Relaxed surfaces of Pt3Al (Pm-3m)

Miller indices refer to the conventional cell with roughly a = 3.9 Å. A slab's termination, or an adsorbate's site, needn't be the most stable one. Unless it was free, the lattice is the bulk crystal's, which may come from another functional.

A (111) slab (4 Al and 12 Pt atoms), relaxed in RPBE with the first 8 atoms held:
16
Lattice="5.5731 0 0 2.7865 4.8264 0 0 0 21.0456" pbc="T T F"
Pt 1.414 0.816 5.883
Pt 4.159 0.816 5.883
Pt 2.787 3.194 5.883
Al 5.573 3.218 5.922
Al 2.787 1.609 8.135
Pt 5.573 1.609 8.135
Pt 4.18 4.022 8.135
Pt 6.966 4.022 8.135
Pt 2.787 0.002 10.386
Pt 1.395 2.412 10.386
Pt 4.178 2.412 10.386
Al 0 0 10.475
Al 5.573 3.218 12.608
Pt 1.375 0.794 12.657
Pt 4.198 0.794 12.657
Pt 2.787 3.238 12.657

A (111) slab with H added as an adsorbate (12 Al, 1 H and 36 Pt atoms), relaxed in RPBE with the first 24 atoms held:
49
Lattice="8.3596 4.8264 0 0 9.6528 0 0 0 21.0456" pbc="T T F"
Pt 1.414 0.816 5.883
Al 0 3.218 5.922
Pt 2.787 3.194 5.883
Al 5.573 3.218 5.922
Pt 1.373 5.643 5.883
Pt 4.201 5.643 5.883
Pt 6.946 5.643 5.883
Pt 0 8.02 5.883
Al 2.787 8.044 5.922
Pt 5.573 8.02 5.883
Pt 4.159 10.469 5.883
Pt 6.987 10.469 5.883
Pt 0 1.609 8.135
Al 2.787 1.609 8.135
Pt 1.393 4.022 8.135
Pt 4.18 4.022 8.135
Pt 6.966 4.022 8.135
Al 0 6.435 8.135
Pt 2.787 6.435 8.135
Al 5.573 6.435 8.135
Pt 1.393 8.848 8.135
Pt 4.18 8.848 8.135
Pt 6.966 8.848 8.135
Pt 5.573 11.262 8.135
Pt 1.392 2.399 10.392
Pt 4.184 2.416 10.379
Pt 0 4.822 10.379
Pt 5.586 4.833 10.392
Pt 1.381 7.248 10.392
Pt 4.176 7.242 10.379
Pt 6.968 7.225 10.392
Pt 2.773 9.659 10.392
Pt 6.978 12.075 10.392
Al 0 0 10.546
Al 2.787 4.827 10.46
Al 5.573 9.653 10.46
Al 0 3.212 12.601
Pt 2.797 3.239 12.638
Al 5.578 3.221 12.601
Pt 1.407 5.611 12.638
Pt 4.156 5.629 12.638
Al 2.782 8.047 12.601
Pt 5.562 8.066 12.638
Pt 6.953 10.438 12.638
Pt 4.204 10.456 12.638
Pt 1.385 0.801 12.739
Pt 6.974 5.627 12.739
Pt 0 8.054 12.74
H 0 9.648 13.747

A (111) slab with H added as an adsorbate (12 Al, 1 H and 36 Pt atoms), relaxed in RPBE with the first 24 atoms held:
49
Lattice="8.3596 4.8264 0 0 9.6528 0 0 0 21.0456" pbc="T T F"
Pt 1.414 0.816 5.883
Al 0 3.218 5.922
Pt 2.787 3.194 5.883
Al 5.573 3.218 5.922
Pt 1.373 5.643 5.883
Pt 4.201 5.643 5.883
Pt 6.946 5.643 5.883
Pt 0 8.02 5.883
Al 2.787 8.044 5.922
Pt 5.573 8.02 5.883
Pt 4.159 10.469 5.883
Pt 6.987 10.469 5.883
Pt 0 1.609 8.135
Al 2.787 1.609 8.135
Pt 1.393 4.022 8.135
Pt 4.18 4.022 8.135
Pt 6.966 4.022 8.135
Al 0 6.435 8.135
Pt 2.787 6.435 8.135
Al 5.573 6.435 8.135
Pt 1.393 8.848 8.135
Pt 4.18 8.848 8.135
Pt 6.966 8.848 8.135
Pt 5.573 11.262 8.135
Pt 1.415 2.401 10.379
Pt 0.009 4.824 10.39
Pt 5.565 4.811 10.383
Pt 4.193 7.226 10.381
Pt 6.973 7.233 10.39
Pt 1.403 7.254 10.383
Pt 2.839 9.649 10.408
Pt 4.21 12.023 10.408
Pt 6.984 12.061 10.381
Al 2.799 4.815 10.465
Al 0.016 9.647 10.465
Al 5.575 9.652 10.505
Pt 1.37 0.792 12.64
Al 0.007 3.214 12.603
Pt 2.786 3.244 12.64
Pt 1.421 5.639 12.64
Pt 6.973 5.602 12.64
Al 2.793 8.051 12.607
Al 5.57 12.862 12.607
Pt 4.165 5.625 12.652
Pt 5.595 8.06 12.665
Pt 6.964 10.43 12.665
Pt 8.357 12.886 12.652
Pt 4.21 10.44 12.799
H 4.726 10.142 14.274

A (111) slab with CO added as an adsorbate (12 Al, 1 C, 1 O and 36 Pt atoms), relaxed in RPBE with the first 24 atoms held:
50
Lattice="8.3596 4.8264 0 0 9.6528 0 0 0 21.0456" pbc="T T F"
Pt 1.414 0.816 5.883
Al 0 3.218 5.922
Pt 2.787 3.194 5.883
Al 5.573 3.218 5.922
Pt 1.373 5.643 5.883
Pt 4.201 5.643 5.883
Pt 6.946 5.643 5.883
Pt 0 8.02 5.883
Al 2.787 8.044 5.922
Pt 5.573 8.02 5.883
Pt 4.159 10.469 5.883
Pt 6.987 10.469 5.883
Pt 0 1.609 8.135
Al 2.787 1.609 8.135
Pt 1.393 4.022 8.135
Pt 4.18 4.022 8.135
Pt 6.966 4.022 8.135
Al 0 6.435 8.135
Pt 2.787 6.435 8.135
Al 5.573 6.435 8.135
Pt 1.393 8.848 8.135
Pt 4.18 8.848 8.135
Pt 6.966 8.848 8.135
Pt 5.573 11.262 8.135
Pt 1.385 2.388 10.4
Pt 4.179 2.412 10.377
Pt 0 4.828 10.377
Pt 5.599 4.831 10.4
Pt 4.181 7.239 10.377
Pt 6.975 7.214 10.399
Pt 1.376 7.26 10.4
Pt 2.76 9.658 10.4
Pt 6.984 12.086 10.4
Al 0 0 10.525
Al 2.786 4.826 10.453
Al 5.573 9.653 10.453
Pt 2.777 3.238 12.642
Al 5.528 3.192 12.585
Al 0 3.269 12.585
Pt 1.416 5.629 12.642
Pt 4.167 5.612 12.642
Al 2.831 8.018 12.585
Pt 5.583 8.065 12.642
Pt 4.193 10.438 12.643
Pt 6.944 10.455 12.643
Pt 1.381 0.797 12.787
Pt 6.979 5.623 12.786
Pt 0 8.058 12.787
C 0.001 9.652 14.201
O 0.001 0 15.392

A (111) slab with CO added as an adsorbate (12 Al, 1 C, 1 O and 36 Pt atoms), relaxed in RPBE with the first 24 atoms held:
50
Lattice="8.3596 4.8264 0 0 9.6528 0 0 0 21.0456" pbc="T T F"
Pt 1.414 0.816 5.883
Al 0 3.218 5.922
Pt 2.787 3.194 5.883
Al 5.573 3.218 5.922
Pt 1.373 5.643 5.883
Pt 4.201 5.643 5.883
Pt 6.946 5.643 5.883
Pt 0 8.02 5.883
Al 2.787 8.044 5.922
Pt 5.573 8.02 5.883
Pt 4.159 10.469 5.883
Pt 6.987 10.469 5.883
Pt 0 1.609 8.135
Al 2.787 1.609 8.135
Pt 1.393 4.022 8.135
Pt 4.18 4.022 8.135
Pt 6.966 4.022 8.135
Al 0 6.435 8.135
Pt 2.787 6.435 8.135
Al 5.573 6.435 8.135
Pt 1.393 8.848 8.135
Pt 4.18 8.848 8.135
Pt 6.966 8.848 8.135
Pt 5.573 11.262 8.135
Pt 4.218 7.154 10.341
Pt 6.961 11.984 10.349
Pt 1.418 2.373 10.357
Pt 4.173 2.492 10.383
Pt 0.054 4.815 10.384
Pt 1.393 7.282 10.397
Pt 2.89 9.643 10.407
Al 0.034 9.663 10.438
Al 2.799 4.833 10.465
Pt 5.755 4.809 10.501
Pt 7.019 7.224 10.493
Al 5.592 9.64 10.451
Al 5.507 3.236 12.603
Pt 4.124 5.565 12.628
Al 2.729 8.056 12.611
Al 8.35 8.145 12.609
Pt 5.333 8.155 12.625
Pt 1.395 10.353 12.611
Pt 6.938 10.386 12.639
Pt 8.16 12.959 12.613
Pt 2.598 3.291 12.658
Pt 1.38 5.771 12.679
Pt 4.2 10.656 12.678
Pt 6.956 5.879 12.981
C 7.187 5.688 14.822
O 7.293 5.618 15.973

A (111) slab (12 Al and 36 Pt atoms), relaxed in RPBE with the first 24 atoms held:
48
Lattice="8.3596 4.8264 0 0 9.6528 0 0 0 21.0456" pbc="T T F"
Pt 1.414 0.816 5.883
Al 0 3.218 5.922
Pt 2.787 3.194 5.883
Al 5.573 3.218 5.922
Pt 1.373 5.643 5.883
Pt 4.201 5.643 5.883
Pt 6.946 5.643 5.883
Pt 0 8.02 5.883
Al 2.787 8.044 5.922
Pt 5.573 8.02 5.883
Pt 4.159 10.469 5.883
Pt 6.987 10.469 5.883
Pt 0 1.609 8.135
Al 2.787 1.609 8.135
Pt 1.393 4.022 8.135
Pt 4.18 4.022 8.135
Pt 6.966 4.022 8.135
Al 0 6.435 8.135
Pt 2.787 6.435 8.135
Al 5.573 6.435 8.135
Pt 1.393 8.848 8.135
Pt 4.18 8.848 8.135
Pt 6.966 8.848 8.135
Pt 5.573 11.262 8.135
Pt 1.394 2.411 10.386
Pt 4.179 2.413 10.387
Pt 0 4.827 10.387
Pt 5.574 4.828 10.386
Pt 1.391 7.24 10.386
Pt 4.18 7.239 10.387
Pt 6.965 7.237 10.386
Pt 2.785 9.655 10.386
Pt 6.969 12.066 10.386
Al 0 0 10.478
Al 2.786 4.826 10.475
Al 5.573 9.653 10.475
Al 0 3.216 12.608
Al 5.574 3.218 12.608
Al 2.786 8.044 12.608
Pt 1.376 0.794 12.657
Pt 2.787 3.237 12.656
Pt 1.41 5.621 12.656
Pt 4.163 5.621 12.656
Pt 6.984 5.621 12.657
Pt 0 8.064 12.657
Pt 5.573 8.064 12.656
Pt 4.197 10.448 12.656
Pt 6.95 10.447 12.656
